Relaxed structures from a DFT study of Ca on Zn's site at the intrinsic stacking fault on (111) in ZnSe (F-43m)

They can include metastable forms and reference structures, such as a clean host or a free molecule. Learned potentials proposed many of the starting structures, and made any amorphous part.

A guest at one site (CaSe96Zn95), relaxed in r2SCAN:
192
Lattice="12.0207 -6.9402 0 0 13.8803 0 0 0 26.1967" pbc="T T T"
Se 6.009 -3.469 2.434
Se 10.022 -3.473 2.443
Se 0.001 0 2.442
Se 4.007 0 2.442
Se 8.013 0.001 2.434
Se 2.004 3.47 2.442
Se 6.006 3.467 2.443
Se 10.019 3.471 2.434
Se 0 6.938 2.434
Se 4.007 6.938 2.434
Se 8.016 6.941 2.434
Se 2.004 10.415 2.443
Zn 8.012 -4.625 3.246
Zn 10.015 -1.156 3.246
Zn 8.016 2.315 3.246
Zn 6.013 5.784 3.246
Zn 0.001 9.251 3.246
Zn 4.007 9.251 3.246
Zn 2.004 -1.151 3.262
Zn 6.012 -1.157 3.252
Zn 0.005 2.311 3.262
Zn 4.003 2.311 3.262
Zn 2.004 5.785 3.252
Zn 10.017 5.783 3.252
Se 8.007 -4.62 5.696
Se 6.009 -1.156 5.703
Se 10.009 -1.154 5.696
Se 2.004 -1.15 5.716
Se 0.006 2.31 5.716
Se 4.001 2.31 5.716
Se 8.021 2.32 5.695
Se 2.004 5.782 5.703
Se 6.02 5.786 5.695
Se 10.019 5.784 5.703
Se 0.002 9.245 5.696
Se 4.005 9.245 5.696
Zn 10.008 -5.777 6.504
Zn 8.011 -2.312 6.523
Zn 12.01 -2.308 6.504
Zn 6.021 1.163 6.504
Zn 10.018 1.157 6.516
Zn 4.018 4.632 6.504
Zn 8.017 4.629 6.523
Zn 2.004 8.094 6.523
Zn 6.011 8.097 6.516
Zn 0.001 11.555 6.504
Zn 4.007 11.555 6.504
Zn 2.004 1.157 6.565
Se 9.992 -5.769 8.951
Se 8.011 -2.311 8.977
Se 11.996 -2.298 8.951
Se 2.004 1.157 9.036
Se 6.036 1.171 8.951
Se 10.018 1.157 8.965
Se 4.032 4.642 8.951
Se 8.017 4.629 8.977
Se 2.004 8.093 8.977
Se 6.011 8.097 8.965
Se 0 11.538 8.951
Se 4.008 11.538 8.951
Zn 4.062 -0.031 9.741
Zn 2.004 3.533 9.741
Zn 11.966 6.908 9.742
Zn 10.013 -3.467 9.805
Zn 8.022 0.001 9.798
Zn 12.017 0.006 9.798
Zn 6.016 3.473 9.805
Zn 10.015 3.463 9.798
Zn 4.012 6.946 9.798
Zn 8.007 6.941 9.798
Zn 2.004 10.405 9.805
Zn 6.014 10.404 9.798
Se 4.266 -0.149 12.165
Se 2.003 3.77 12.165
Se 11.762 6.791 12.165
Se 10.031 -3.478 12.267
Se 8.07 -0.02 12.257
Se 12.01 0.058 12.257
Se 9.972 3.431 12.257
Se 5.997 3.462 12.267
Se 7.957 6.92 12.257
Se 4.018 6.999 12.257
Se 2.003 10.426 12.267
Se 6.055 10.372 12.257
Ca 2.003 1.157 13.006
Zn 8.027 -2.321 13.091
Zn 11.985 -2.233 13.095
Zn 6.098 1.147 13.095
Zn 10.017 1.157 13.113
Zn 8.001 4.619 13.091
Zn 11.968 4.556 13.095
Zn 4.042 4.707 13.095
Zn 2.003 8.112 13.091
Zn 6.01 8.097 13.113
Zn 9.929 8.087 13.095
Zn 4.059 11.496 13.095
Se 4.011 -2.315 15.554
Se 8.014 -2.314 15.551
Se 6.014 1.154 15.554
Se 10.017 1.157 15.566
Se 0 4.631 15.554
Se 4.006 4.631 15.554
Se 8.013 4.626 15.551
Se 12.017 4.625 15.554
Se 2.003 8.098 15.551
Se 6.01 8.097 15.566
Se 10.013 8.094 15.554
Se 2.003 1.156 15.773
Zn 6.013 -3.47 16.38
Zn 10.016 -3.47 16.373
Zn 4.034 -0.016 16.429
Zn 8.014 -0.003 16.38
Zn 2.003 3.502 16.429
Zn 6.011 3.47 16.373
Zn 10.014 3.471 16.38
Zn 0.002 6.942 16.38
Zn 4.004 6.942 16.38
Zn 8.013 6.937 16.38
Zn 11.993 6.924 16.429
Zn 2.003 10.409 16.373
Se 6.016 -3.471 18.832
Se 10.02 -3.472 18.826
Se 8.017 -0.005 18.832
Se 6.007 3.468 18.826
Se 10.011 3.469 18.832
Se 0.002 6.945 18.832
Se 4.004 6.945 18.832
Se 8.01 6.935 18.832
Se 2.003 10.413 18.826
Se 4.028 -0.012 18.873
Se 2.003 3.494 18.873
Se 11.999 6.928 18.874
Zn 10.023 -1.159 19.645
Zn 8.009 2.309 19.645
Zn 12.019 2.319 19.645
Zn 6.005 5.781 19.645
Zn 8.018 9.249 19.645
Zn 4.008 9.259 19.645
Zn 2.004 -1.158 19.654
Zn 6.028 -1.167 19.672
Zn -0.001 2.314 19.654
Zn 4.007 2.313 19.654
Zn 2.003 5.804 19.672
Zn 9.999 5.773 19.672
Se 8.016 -4.629 22.098
Se 6.019 -1.162 22.118
Se 10.02 -1.158 22.098
Se -0.001 2.314 22.107
Se 4.008 2.314 22.107
Se 8.011 2.311 22.098
Se 2.003 5.793 22.118
Se 6.007 5.782 22.098
Se 10.009 5.778 22.118
Se -0.001 9.256 22.098
Se 4.007 9.256 22.098
Se 2.003 12.722 22.107
Zn 10.017 -5.784 22.919
Zn 4.008 -2.314 22.919
Zn 8.023 -2.319 22.922
Zn 2.003 1.156 22.919
Zn 6.011 1.156 22.919
Zn 10.017 1.157 22.911
Zn 0 4.627 22.919
Zn 4.007 4.627 22.919
Zn 8.004 4.621 22.922
Zn 2.003 8.107 22.922
Zn 6.01 8.097 22.911
Zn -0.001 11.567 22.919
Se 10.018 -5.784 25.371
Se 4.007 -2.313 25.371
Se 8.019 -2.317 25.372
Se 2.004 1.157 25.371
Se 6.01 1.156 25.371
Se 10.017 1.157 25.363
Se 0.001 4.626 25.371
Se 4.006 4.626 25.371
Se 8.009 4.624 25.372
Se 2.004 8.103 25.372
Se 6.01 8.097 25.363
Se 0 11.568 25.371
Zn 6.011 -3.471 26.179
Zn 10.022 -3.473 26.189
Zn 0.001 0 26.186
Zn 4.007 0 26.186
Zn 8.015 -0.001 26.179
Zn 2.004 3.47 26.186
Zn 6.006 3.468 26.189
Zn 10.017 3.47 26.179
Zn 0 6.941 26.179
Zn 4.007 6.941 26.179
Zn 8.013 6.94 26.179
Zn 2.004 10.415 26.189

A guest at one site (CaSe96Zn95), relaxed in r2SCAN:
192
Lattice="12.0207 -6.9402 0 0 13.8803 0 0 0 26.1967" pbc="T T T"
Se 5.993 -3.46 2.42
Se 10.017 -3.472 2.428
Se 0 0 2.434
Se 4.006 0.002 2.428
Se 8.014 0 2.441
Se 2.005 3.468 2.428
Se 6.029 3.48 2.42
Se 10.02 3.47 2.428
Se 0 6.919 2.42
Se 4.007 6.94 2.441
Se 8.016 6.942 2.428
Se 2.002 10.41 2.428
Zn 7.996 -4.617 3.214
Zn 2.005 -1.157 3.247
Zn 0.001 2.314 3.247
Zn 4.026 2.324 3.214
Zn 10.017 5.783 3.247
Zn 0 9.232 3.214
Zn 6.006 -1.152 3.252
Zn 10.016 -1.164 3.252
Zn 8.021 2.315 3.252
Zn 2.006 5.776 3.252
Zn 6.016 5.788 3.252
Zn 4.001 9.255 3.252
Se 7.973 -4.603 5.656
Se 2 -1.154 5.701
Se 10.017 -1.171 5.706
Se 5.999 -1.149 5.706
Se 0 2.309 5.701
Se 4.048 2.337 5.656
Se 8.027 2.319 5.706
Se 2.005 5.769 5.706
Se 6.023 5.792 5.706
Se 10.022 5.786 5.701
Se 0 9.206 5.656
Se 3.994 9.26 5.706
Zn 9.97 -5.756 6.455
Zn 4 -2.309 6.532
Zn 8.002 -2.308 6.518
Zn 10.019 1.143 6.518
Zn 2.052 1.184 6.455
Zn 6.022 1.165 6.518
Zn 0.001 4.618 6.532
Zn 4.02 4.632 6.518
Zn 8.022 4.631 6.532
Zn 2.002 8.083 6.518
Zn 6 8.105 6.518
Zn 0.001 11.512 6.455
Se 9.79 -5.652 8.88
Se 2.233 1.289 8.88
Se 0 11.302 8.88
Se 3.993 -2.305 8.99
Se 7.97 -2.282 8.973
Se 10.012 1.102 8.973
Se 6.061 1.179 8.973
Se 0 4.61 8.99
Se 8.029 4.635 8.99
Se 4.052 4.659 8.973
Se 2.01 8.042 8.973
Se 5.961 8.119 8.973
Zn 5.995 -3.461 9.812
Zn 9.966 -3.411 9.804
Ca 0.002 -0.001 9.816
Zn 4.085 0.015 9.804
Zn 8.014 0 9.817
Zn 9.992 3.395 9.805
Zn 2.056 3.53 9.805
Zn 6.027 3.479 9.812
Zn 0.001 6.922 9.812
Zn 4.008 6.94 9.817
Zn 7.937 6.955 9.804
Zn 2.03 10.335 9.804
Se 6.01 -3.47 12.271
Se 10.014 -3.471 12.269
Se 4.008 0.003 12.269
Se 8.014 0 12.273
Se 2.007 3.47 12.269
Se 6.012 3.47 12.271
Se 10.019 3.467 12.269
Se 0 6.939 12.271
Se 4.007 6.94 12.273
Se 8.013 6.943 12.269
Se 2.002 10.407 12.269
Se 0 0 12.556
Zn 4.006 -2.313 13.098
Zn 8.014 -2.312 13.098
Zn 6.012 1.156 13.098
Zn 10.016 1.155 13.098
Zn 0 4.626 13.098
Zn 4.008 4.628 13.098
Zn 8.015 4.627 13.098
Zn 2.005 8.095 13.098
Zn 6.009 8.096 13.098
Zn 9.978 -5.761 13.168
Zn 2.044 1.179 13.168
Zn 0 11.521 13.168
Se 9.995 -5.77 15.614
Se 4.004 -2.312 15.558
Se 8.011 -2.311 15.556
Se 2.026 1.17 15.614
Se 6.014 1.158 15.556
Se 10.017 1.153 15.556
Se 0 4.623 15.558
Se 4.01 4.629 15.556
Se 8.017 4.628 15.558
Se 2.004 8.093 15.556
Se 6.007 8.098 15.556
Se 0 11.54 15.614
Zn 6.009 -3.469 16.374
Zn 10.012 -3.453 16.397
Zn 0 0 16.369
Zn 4.025 -0.004 16.397
Zn 8.014 0 16.374
Zn 2.009 3.487 16.397
Zn 6.013 3.471 16.374
Zn 10.005 3.457 16.397
Zn 0 6.938 16.374
Zn 4.007 6.94 16.374
Zn 7.996 6.936 16.397
Zn 2.016 10.397 16.397
Se 6.012 -3.471 18.827
Se 10.017 -3.463 18.843
Se 0 0 18.828
Se 4.014 -0.004 18.843
Se 8.014 0 18.826
Se 2.004 3.477 18.843
Se 6.009 3.469 18.827
Se 10.011 3.466 18.843
Se 0 6.942 18.827
Se 4.007 6.94 18.826
Se 8.007 6.936 18.843
Se 2.01 10.406 18.843
Zn 8.014 -4.627 19.647
Zn 2.002 -1.156 19.645
Zn 6.017 -1.161 19.649
Zn 10.018 -1.149 19.65
Zn 0 2.311 19.645
Zn 4.008 2.314 19.647
Zn 8.007 2.31 19.649
Zn 2.003 5.791 19.649
Zn 6.004 5.779 19.649
Zn 10.019 5.784 19.645
Zn 4.014 9.25 19.65
Zn 0 9.253 19.647
Se 8.014 -4.627 22.099
Se 2.003 -1.156 22.096
Se 6.013 -1.158 22.099
Se 10.017 -1.154 22.099
Se 0 2.312 22.096
Se 4.008 2.313 22.1
Se 8.012 2.311 22.099
Se 2.004 5.786 22.099
Se 6.008 5.782 22.099
Se 10.019 5.784 22.096
Se 0 9.253 22.099
Se 4.01 9.252 22.099
Zn 10.018 -5.784 22.911
Zn 4.006 -2.313 22.905
Zn 8.016 -2.314 22.915
Zn 2.003 1.156 22.911
Zn 6.01 1.155 22.915
Zn 10.017 1.158 22.915
Zn 0 4.626 22.905
Zn 4.005 4.627 22.915
Zn 8.015 4.627 22.905
Zn 2.005 8.098 22.915
Zn 6.012 8.095 22.915
Zn 0 11.567 22.911
Se 10.018 -5.784 25.362
Se 4.003 -2.311 25.355
Se 8.014 -2.312 25.365
Se 2.003 1.156 25.362
Se 6.012 1.156 25.365
Se 10.017 1.156 25.365
Se 0 4.622 25.355
Se 4.008 4.628 25.365
Se 8.018 4.629 25.355
Se 2.005 8.096 25.365
Se 6.01 8.097 25.365
Se 0 11.567 25.362
Zn 6.004 -3.466 26.168
Zn 10.019 -3.47 26.174
Zn 0 0 26.178
Zn 4.007 -0.001 26.174
Zn 8.014 0 26.184
Zn 2.003 3.47 26.174
Zn 6.017 3.474 26.168
Zn 10.017 3.471 26.174
Zn 0 6.933 26.168
Zn 4.007 6.94 26.184
Zn 8.015 6.939 26.174
Zn 2.004 10.411 26.174

A guest at one site (CaSe96Zn95), relaxed in r2SCAN:
192
Lattice="12.0207 -6.9402 0 0 13.8803 0 0 0 26.1967" pbc="T T T"
Se 6.017 -3.473 2.447
Se 10.019 -3.471 2.447
Se 0.001 0 2.446
Se 4.007 -0.001 2.447
Se 8.014 0 2.436
Se 2.003 3.47 2.447
Se 6.005 3.467 2.447
Se 10.018 3.471 2.447
Se 0.001 6.947 2.447
Se 4.007 6.94 2.436
Se 8.015 6.939 2.447
Se 2.004 10.411 2.447
Zn 8.019 -4.629 3.265
Zn 2.003 -1.156 3.263
Zn 6.013 -1.157 3.253
Zn 10.017 -1.155 3.253
Zn 0 2.312 3.262
Zn 4.003 2.311 3.265
Zn 8.013 2.312 3.253
Zn 2.005 5.785 3.253
Zn 6.009 5.783 3.253
Zn 10.019 5.784 3.262
Zn 0 9.258 3.265
Zn 4.009 9.252 3.253
Se 8.019 -4.63 5.716
Se 2.003 -1.156 5.715
Se 6.012 -1.155 5.704
Se 10.016 -1.157 5.704
Se 0 2.312 5.715
Se 4.002 2.31 5.716
Se 8.015 2.312 5.704
Se 2.006 5.784 5.704
Se 6.01 5.785 5.704
Se 10.019 5.784 5.715
Se 0 9.259 5.716
Se 4.007 9.252 5.704
Zn 10.022 -5.786 6.539
Zn 4.01 -2.315 6.515
Zn 8.013 -2.313 6.519
Zn 2 1.154 6.538
Zn 6.012 1.158 6.519
Zn 10.018 1.155 6.519
Zn 0 4.63 6.515
Zn 4.009 4.627 6.519
Zn 8.011 4.625 6.515
Zn 2.003 8.095 6.519
Zn 6.01 8.098 6.519
Zn 0 11.572 6.539
Se 10.022 -5.786 8.993
Se 4.013 -2.317 8.964
Se 8.009 -2.311 8.969
Se 2 1.154 8.993
Se 6.015 1.16 8.969
Se 10.018 1.151 8.969
Se 0 4.633 8.964
Se 4.012 4.629 8.969
Se 8.009 4.623 8.964
Se 2.003 8.091 8.969
Se 6.006 8.1 8.969
Se 0 11.572 8.993
Zn 6.012 -3.471 9.8
Zn 10.017 -3.458 9.78
Zn 0 0 9.842
Zn 4.018 -0.005 9.78
Zn 8.014 0 9.794
Zn 2.005 3.482 9.78
Zn 6.01 3.469 9.799
Zn 10.008 3.463 9.78
Zn 0 6.941 9.799
Zn 4.007 6.94 9.794
Zn 8.004 6.935 9.78
Zn 2.013 10.404 9.78
Se 10.018 -3.44 12.233
Se 4.033 -0.015 12.233
Se 8.014 0 12.249
Se 2.003 3.5 12.233
Se 9.991 3.455 12.233
Se 4.007 6.94 12.249
Se 7.988 6.925 12.233
Se 2.03 10.395 12.233
Se 6.016 -3.473 12.258
Se 0.001 0 12.32
Se 6.005 3.467 12.258
Se 0 6.946 12.258
Zn 9.962 -5.752 13.024
Zn 2.06 1.189 13.025
Zn 0 11.502 13.025
Zn 4.014 -2.317 13.086
Zn 8.012 -2.307 13.084
Zn 6.018 1.155 13.084
Zn 10.012 1.151 13.084
Zn 0 4.634 13.086
Zn 4.009 4.634 13.084
Zn 8.007 4.623 13.086
Zn 2.009 8.091 13.084
Zn 6.003 8.095 13.084
Se 9.755 -5.632 15.447
Se 2.265 1.307 15.448
Se 0 11.264 15.447
Se 3.997 -2.308 15.547
Se 7.971 -2.276 15.542
Se 10.006 1.1 15.542
Se 6.065 1.175 15.542
Se 0.001 4.615 15.547
Se 8.024 4.632 15.547
Se 4.05 4.665 15.542
Se 2.015 8.041 15.542
Se 5.956 8.114 15.542
Ca -0.001 0 16.271
Zn 6 -3.464 16.37
Zn 9.971 -3.397 16.374
Zn 4.094 0.004 16.374
Zn 8.014 0 16.392
Zn 9.978 3.393 16.374
Zn 2.051 3.543 16.374
Zn 6.022 3.476 16.37
Zn 0 6.927 16.37
Zn 4.007 6.94 16.392
Zn 7.928 6.944 16.374
Zn 2.044 10.333 16.374
Se 6.011 -3.47 18.825
Se 10.02 -3.466 18.828
Se 4.01 -0.005 18.828
Se 8.014 0 18.84
Se 2.001 3.475 18.828
Se 6.011 3.47 18.825
Se 10.012 3.47 18.828
Se 0.001 6.94 18.824
Se 4.007 6.94 18.84
Se 8.012 6.935 18.828
Se 2.009 10.41 18.828
Se 0.001 0 19.041
Zn 8.015 -4.628 19.64
Zn 4.006 2.313 19.641
Zn 0 9.254 19.64
Zn 2.029 -1.171 19.703
Zn 6.012 -1.16 19.652
Zn 10.02 -1.155 19.652
Zn 0.001 2.342 19.703
Zn 8.011 2.314 19.652
Zn 2.002 5.786 19.652
Zn 6.01 5.78 19.652
Zn 9.993 5.769 19.703
Zn 4.01 9.254 19.652
Se 8.017 -4.629 22.095
Se 2.025 -1.169 22.147
Se 6.014 -1.161 22.105
Se 10.02 -1.152 22.105
Se 0.001 2.337 22.147
Se 4.005 2.312 22.096
Se 8.009 2.312 22.105
Se 2.002 5.789 22.105
Se 6.007 5.779 22.105
Se 9.997 5.771 22.147
Se 0.001 9.256 22.095
Se 4.013 9.253 22.105
Zn 10.016 -5.783 22.927
Zn 4.026 -2.324 22.944
Zn 8.02 -2.316 22.916
Zn 2.006 1.158 22.927
Zn 6.006 1.153 22.916
Zn 10.017 1.162 22.917
Zn 0.001 4.648 22.944
Zn 4.002 4.624 22.917
Zn 7.996 4.616 22.944
Zn 2.005 8.103 22.917
Zn 6.016 8.093 22.916
Zn 0.001 11.565 22.927
Se 10.017 -5.783 25.379
Se 4.016 -2.318 25.391
Se 8.018 -2.315 25.369
Se 2.005 1.157 25.379
Se 6.008 1.155 25.369
Se 10.018 1.16 25.369
Se 0.001 4.636 25.391
Se 4.004 4.625 25.369
Se 8.006 4.622 25.391
Se 2.004 8.1 25.369
Se 6.014 8.095 25.369
Se 0.001 11.565 25.379
Zn 6.021 -3.476 26.194
Zn 10.018 -3.47 26.192
Zn 0.001 0 26.191
Zn 4.008 -0.001 26.192
Zn 8.014 0 26.18
Zn 2.004 3.471 26.192
Zn 6.002 3.464 26.194
Zn 10.017 3.47 26.192
Zn 4.008 6.94 26.18
Zn 8.014 6.939 26.192
Zn 0.001 6.951 26.194
Zn 2.005 10.41 26.192

A guest at one site (CaSe96Zn95), relaxed in r2SCAN:
192
Lattice="12.0207 -6.9402 0 0 13.8803 0 0 0 26.1967" pbc="T T T"
Zn 4.048 -0.023 0.071
Zn 2.004 3.517 0.071
Zn 11.98 6.917 0.071
Se 6.017 -3.472 2.448
Se 10.021 -3.472 2.442
Se 8.019 -0.005 2.448
Se 6.008 3.468 2.442
Se 10.011 3.468 2.448
Se 0.002 6.947 2.448
Se 4.005 6.946 2.448
Se 8.01 6.935 2.448
Se 2.004 10.414 2.442
Se 4.035 -0.016 2.51
Se 2.004 3.502 2.51
Se 11.994 6.924 2.511
Zn 12.018 -4.625 3.278
Zn 6.037 -1.172 3.297
Zn 10.024 -1.159 3.262
Zn 4.01 2.315 3.278
Zn 8.009 2.309 3.262
Zn 2.004 5.814 3.297
Zn 6.004 5.782 3.262
Zn 9.992 5.768 3.297
Zn 8.019 9.249 3.262
Zn -0.001 9.26 3.262
Zn 4.009 9.26 3.262
Zn 2.004 12.72 3.278
Se 8.017 -4.629 5.715
Se 12.019 -4.626 5.729
Se 6.022 -1.163 5.742
Se 10.021 -1.158 5.715
Se 4.009 2.315 5.729
Se 8.012 2.311 5.715
Se 2.004 5.796 5.742
Se 6.008 5.782 5.715
Se 10.007 5.777 5.741
Se 0 9.257 5.715
Se 4.008 9.257 5.715
Se 2.004 12.721 5.729
Zn 4.009 -2.314 6.539
Zn 8.026 -2.32 6.542
Zn 2.004 1.157 6.537
Zn 6.013 1.156 6.539
Zn 10.018 1.157 6.527
Zn 0 4.629 6.539
Zn 4.007 4.629 6.539
Zn 8.003 4.62 6.542
Zn 12.019 4.626 6.539
Zn 2.004 8.11 6.542
Zn 6.011 8.097 6.527
Zn 10.016 8.096 6.539
Se 10.017 -5.783 8.989
Se 4.007 -2.314 8.989
Se 8.018 -2.316 8.991
Se 2.004 1.157 8.988
Se 6.011 1.157 8.989
Se 10.018 1.157 8.978
Se 0 4.627 8.989
Se 4.008 4.627 8.989
Se 8.01 4.625 8.991
Se 2.004 8.102 8.991
Se 6.011 8.097 8.978
Se 0 11.566 8.989
Zn 10.02 -3.471 9.811
Zn 0 0 9.806
Zn 4.007 0 9.806
Zn 8.016 0.001 9.803
Zn 12.019 0.002 9.803
Zn 2.004 3.47 9.806
Zn 6.008 3.469 9.812
Zn 10.017 3.468 9.803
Zn 4.009 6.942 9.803
Zn 8.012 6.941 9.803
Zn 2.004 10.413 9.812
Zn 6.011 10.408 9.803
Se 10.016 -3.469 12.266
Se 0.001 0 12.262
Se 4.007 0 12.262
Se 8.016 0.003 12.259
Se 12.017 0 12.259
Se 2.004 3.47 12.262
Se 6.012 3.471 12.266
Se 10.02 3.467 12.259
Se 4.011 6.94 12.259
Se 8.013 6.944 12.259
Se 2.004 10.409 12.266
Se 6.009 10.407 12.259
Zn 4.009 -2.313 13.082
Zn 8.008 -2.31 13.075
Zn 2.004 1.157 13.086
Zn 6.011 1.155 13.082
Zn 10.017 1.157 13.089
Zn 0.001 4.628 13.082
Zn 4.006 4.628 13.082
Zn 8.02 4.63 13.075
Zn 2.004 8.09 13.075
Zn 6.011 8.097 13.089
Zn 10.017 8.096 13.082
Zn -0.001 11.567 13.082
Se 10.019 -5.781 15.537
Se 4.005 -2.314 15.537
Se 7.997 -2.303 15.529
Se 2.004 1.157 15.542
Se 6.01 1.159 15.537
Se 10.018 1.157 15.547
Se -0.001 4.625 15.537
Se 4.009 4.625 15.537
Se 8.032 4.637 15.529
Se 2.004 8.076 15.529
Se 6.011 8.097 15.547
Se 0.003 11.567 15.537
Zn 9.999 -3.459 16.325
Zn 6.029 3.481 16.325
Zn 2.004 10.389 16.325
Zn 0 -0.001 16.357
Zn 4.008 -0.001 16.357
Zn 8.01 0.005 16.362
Zn 12.019 -0.006 16.362
Zn 2.004 3.471 16.357
Zn 10.024 3.471 16.362
Zn 4.009 6.934 16.362
Zn 8.019 6.945 16.362
Zn 6.005 10.412 16.362
Se 9.977 -3.447 18.766
Se 0.004 0.002 18.81
Se 4.004 0.002 18.809
Se 8.004 0.008 18.814
Se 12.019 -0.013 18.814
Se 2.004 3.466 18.809
Se 6.051 3.493 18.766
Se 10.03 3.475 18.814
Se 4.009 6.927 18.814
Se 8.025 6.948 18.814
Se 2.004 10.363 18.766
Se 5.999 10.415 18.814
Zn 8.004 -4.619 19.629
Zn 11.974 -4.6 19.565
Zn 6.004 -1.153 19.637
Zn 10.006 -1.151 19.629
Zn 4.054 2.341 19.565
Zn 8.025 2.321 19.629
Zn 2.004 5.776 19.637
Zn 6.023 5.789 19.629
Zn 10.024 5.787 19.637
Zn 0.002 9.241 19.629
Zn 4.006 9.241 19.629
Zn 2.004 12.669 19.564
Se 11.796 -4.497 21.99
Se 4.234 2.444 21.99
Se 2.004 12.462 21.99
Se 6 -1.151 22.094
Se 9.977 -1.125 22.084
Se 8.062 2.333 22.084
Se 12.014 2.262 22.084
Se 2.004 5.771 22.094
Se 6.052 5.815 22.084
Se 10.028 5.79 22.094
Se 4.014 9.202 22.084
Se 7.966 9.273 22.084
Zn 8.001 -2.306 22.914
Zn 11.976 -2.253 22.908
Ca 2.004 1.156 22.932
Zn 6.086 1.166 22.908
Zn 10.018 1.156 22.925
Zn 8.027 4.634 22.914
Zn 11.991 4.557 22.908
Zn 4.053 4.687 22.908
Zn 2.004 8.082 22.914
Zn 6.011 8.096 22.925
Zn 9.942 8.106 22.908
Zn 4.038 11.497 22.908
Se 4.011 -2.312 25.368
Se 8.015 -2.314 25.368
Se 6.012 1.153 25.367
Se 10.018 1.157 25.376
Se 0.004 4.629 25.367
Se 4.004 4.629 25.368
Se 8.013 4.626 25.368
Se 12.017 4.628 25.368
Se 2.004 8.098 25.368
Se 6.011 8.097 25.376
Se 10.017 8.093 25.367
Se 2.004 1.157 25.675
Zn 6.013 -3.47 26.191
Zn 10.02 -3.471 26.185
Zn 8.015 -0.002 26.191
Zn 6.009 3.469 26.185
Zn 10.016 3.47 26.191
Zn 0.002 6.942 26.191
Zn 4.006 6.942 26.191
Zn 8.014 6.938 26.191
Zn 2.004 10.413 26.185
